Relaxed structures: Pm-3m BaNbO3(110) on R-3c AlF3(11-20)

3 cells of BaNbO3(110) on 2 of AlF3(11-20), with [1-11] along [2-201]; the film is strained by +1.8% and −4.2% in the plane and +0.9% along its normal. The learned potential PET-MAD placed the film on the substrate, for up to three pairs of terminations. DFT then relaxed up to 6 Å on each side of the interface, with the rest of the substrate held and the rest of the film rigid, and the same atoms of each slab alone.

The interface (32 Al, 12 Ba, 96 F, 12 Nb and 36 O atoms), relaxed in r2SCAN+rVV10:
188
Lattice="0.3954 6.9142 0 -9.9938 0 0 0 0 44.8" pbc="T T F"
F -6.765 2.94 6.723
F -1.768 2.94 6.723
F -8.382 0.502 6.902
F -3.385 0.502 6.902
F -7.168 5.192 7.762
F -2.171 5.192 7.762
Al -7.545 0.018 8.238
Al -2.548 0.018 8.238
Al -7.265 3.441 8.202
Al -2.268 3.441 8.202
F -7.348 1.727 8.844
F -2.352 1.727 8.844
F -8.813 3.756 9.021
F -3.816 3.756 9.021
F -5.569 6.61 9.023
F -0.572 6.61 9.023
F -6.228 3.814 9.581
F -1.231 3.814 9.581
F -8.137 6.534 9.644
F -3.14 6.534 9.644
F -9.879 1.722 10.083
F -4.882 1.722 10.083
Al -9.772 3.446 10.543
Al -4.775 3.446 10.543
Al -5.02 0.002 10.552
Al -0.023 0.002 10.552
F -4.708 5.179 11.017
F 0.289 5.179 11.017
F -6.51 0.338 11.485
F -1.513 0.338 11.485
F -8.286 3.12 11.485
F -3.289 3.12 11.485
F -9.002 0.34 12.014
F -4.005 0.34 12.014
F -5.803 3.111 11.993
F -0.806 3.111 11.993
F -7.199 5.186 12.47
F -2.202 5.186 12.47
Al -7.495 0 12.954
Al -2.498 0 12.954
Al -7.298 3.457 12.954
Al -2.301 3.457 12.954
F -7.396 1.729 13.439
F -2.4 1.729 13.439
F -8.779 3.806 13.911
F -3.782 3.806 13.911
F -5.618 6.565 13.911
F -0.621 6.565 13.911
F -6.281 3.806 14.395
F -1.284 3.806 14.395
F -8.117 6.565 14.395
F -3.12 6.565 14.395
F -4.898 1.729 14.867
F 0.099 1.729 14.867
Al -4.997 0 15.352
Al 0 0 15.352
Al -4.799 3.457 15.352
Al 0.198 3.457 15.352
F -4.7 5.186 15.836
F 0.297 5.186 15.836
F -6.479 0.349 16.308
F -1.482 0.349 16.308
F -8.314 3.108 16.308
F -3.318 3.108 16.308
F -8.977 0.349 16.793
F -3.98 0.349 16.793
F -5.816 3.108 16.793
F -0.819 3.108 16.793
F -7.199 5.186 17.265
F -2.202 5.186 17.265
Al -7.495 0 17.749
Al -2.498 0 17.749
Al -7.298 3.457 17.749
Al -2.301 3.457 17.749
F -7.396 1.729 18.234
F -2.4 1.729 18.234
F -8.779 3.806 18.706
F -3.782 3.806 18.706
F -5.618 6.565 18.706
F -0.621 6.565 18.706
F -6.281 3.806 19.19
F -1.284 3.806 19.19
F -8.117 6.565 19.19
F -3.12 6.565 19.19
F -4.898 1.729 19.662
F 0.099 1.729 19.662
Al -4.997 0 20.147
Al 0 0 20.147
Al -4.799 3.457 20.147
Al 0.198 3.457 20.147
F -4.689 5.181 20.63
F 0.245 5.196 20.611
F -1.51 0.39 21.041
F -3.31 3.075 21.048
F -6.463 0.311 21.173
F -8.329 3.284 21.232
F -8.951 0.212 21.634
F -4.02 0.39 21.575
F -5.823 3.1 21.597
F -0.827 3.065 21.551
F -2.197 5.194 21.936
F -6.971 5.197 22.424
Al -2.549 0.008 22.456
Al -2.32 3.465 22.478
Al -7.431 0.041 22.679
Al -7.202 3.448 22.699
F -2.402 1.732 22.983
F -7.596 1.76 22.977
F -3.795 3.82 23.4
F -0.64 6.635 23.357
F -5.985 0.067 23.742
F -1.202 3.834 23.823
F -8.562 3.863 23.855
F -3.082 6.472 23.903
F -6.124 3.363 24.143
F -8.12 6.688 24.18
F 0.104 1.8 24.424
Al -0.151 0.074 24.786
F -4.314 1.674 24.824
Al 0.092 3.551 24.965
Al -4.51 3.463 25.066
F -4.994 5.232 25.228
Al -4.324 6.897 25.165
F 0.017 5.33 25.287
F -2.828 3.589 25.611
F -0.979 0.594 26.23
F -5.995 0.633 26.394
O -3.191 6.378 26.504
O -9.784 3.195 26.65
O -5.05 3.242 26.757
F -7.996 5.703 26.864
Ba -2.345 3.23 28.022
Ba -5.624 5.481 28.03
Ba -9.118 0.968 28.144
O -0.62 5.498 28.111
Nb -2.216 6.647 28.092
Nb -5.692 2.128 28.188
O -7.42 3.162 28.154
Nb -9.006 4.352 28.177
O -4.072 1.118 28.409
O -6.686 0.88 29.499
O -1.583 0.899 29.464
O 0.109 3.238 29.547
O -3.136 5.554 29.476
O -4.998 3.28 29.588
O -8.11 5.501 29.578
O -9.171 0.941 30.997
Nb -0.785 2.093 31.009
O -2.383 3.225 30.974
Nb -3.992 4.398 31.014
O -5.586 5.548 31.028
Ba -0.59 5.55 31.038
Nb -7.18 6.669 31.012
Ba -4.178 0.918 31.059
Ba -7.381 3.217 31.051
O -6.678 0.933 32.465
O -1.677 0.933 32.464
O -4.877 3.237 32.464
O 0.116 3.237 32.465
O -8.076 5.542 32.464
O -3.083 5.542 32.465
Ba -9.192 0.913 33.938
O -4.181 0.932 33.924
Nb -5.774 2.09 33.934
O -7.38 3.237 33.924
Ba -2.398 3.218 33.938
Nb -8.974 4.395 33.934
Ba -5.597 5.523 33.938
O -0.586 5.542 33.924
Nb -2.18 6.7 33.934
O -6.699 0.887 35.303
O 0.096 3.192 35.303
O -3.104 5.497 35.303
O -1.715 0.91 35.394
O -4.914 3.215 35.394
O -8.114 5.519 35.394
O -9.215 0.891 36.85
Nb -0.673 2.283 36.88
O -2.42 3.196 36.85
Nb -3.872 4.588 36.88
O -5.62 5.5 36.85
Nb -7.072 6.893 36.88
Ba -4.154 1.069 36.99
Ba -7.354 3.374 36.99
Ba -0.559 5.679 36.99
O -6.64 1.06 38.088
O 0.154 3.365 38.088
O -3.045 5.669 38.088

The strained slab of Pm-3m BaNbO3(110) alone (12 Ba, 12 Nb and 36 O atoms), relaxed in r2SCAN+rVV10:
60
Lattice="0.3954 6.9142 0 -9.9938 0 0 0 0 25.6" pbc="T T F"
O -1.626 1.047 7.189
O -4.826 3.352 7.189
O -8.025 5.657 7.189
Ba -9.143 1.064 8.278
Ba -2.349 3.369 8.277
Ba -5.548 5.674 8.277
O -4.234 0.856 8.427
Nb -5.677 2.288 8.391
O -7.435 3.16 8.427
Nb -8.876 4.593 8.391
O -0.639 5.465 8.427
Nb -2.082 6.897 8.391
O -6.724 0.884 9.876
O 0.071 3.189 9.876
O -3.129 5.494 9.876
O -1.706 0.855 9.986
O -4.905 3.159 9.986
O -8.105 5.464 9.986
O -9.173 0.919 11.337
Ba -4.188 0.911 11.334
Nb -0.768 2.087 11.324
Ba -7.387 3.216 11.334
O -2.378 3.224 11.337
Nb -3.967 4.392 11.324
O -5.578 5.529 11.337
Ba -0.593 5.52 11.334
Nb -7.167 6.697 11.324
O -6.662 0.933 12.797
O -1.661 0.933 12.797
O -4.861 3.238 12.797
O 0.132 3.238 12.797
O -8.06 5.543 12.797
O -3.067 5.543 12.797
Ba -9.176 0.914 14.27
O -4.165 0.933 14.256
Nb -5.758 2.091 14.266
O -7.364 3.237 14.256
Ba -2.382 3.218 14.27
Nb -8.958 4.395 14.266
Ba -5.581 5.523 14.27
O -0.57 5.542 14.256
Nb -2.164 6.7 14.266
O -6.683 0.888 15.635
O 0.112 3.193 15.635
O -3.088 5.497 15.635
O -1.699 0.91 15.727
O -4.898 3.215 15.727
O -8.098 5.52 15.727
O -9.199 0.891 17.183
Nb -0.656 2.284 17.213
O -2.404 3.196 17.183
Nb -3.856 4.588 17.213
O -5.604 5.501 17.183
Nb -7.055 6.893 17.213
Ba -4.138 1.07 17.323
Ba -7.338 3.374 17.323
Ba -0.543 5.679 17.323
O -6.624 1.06 18.42
O 0.17 3.365 18.42
O -3.029 5.67 18.42
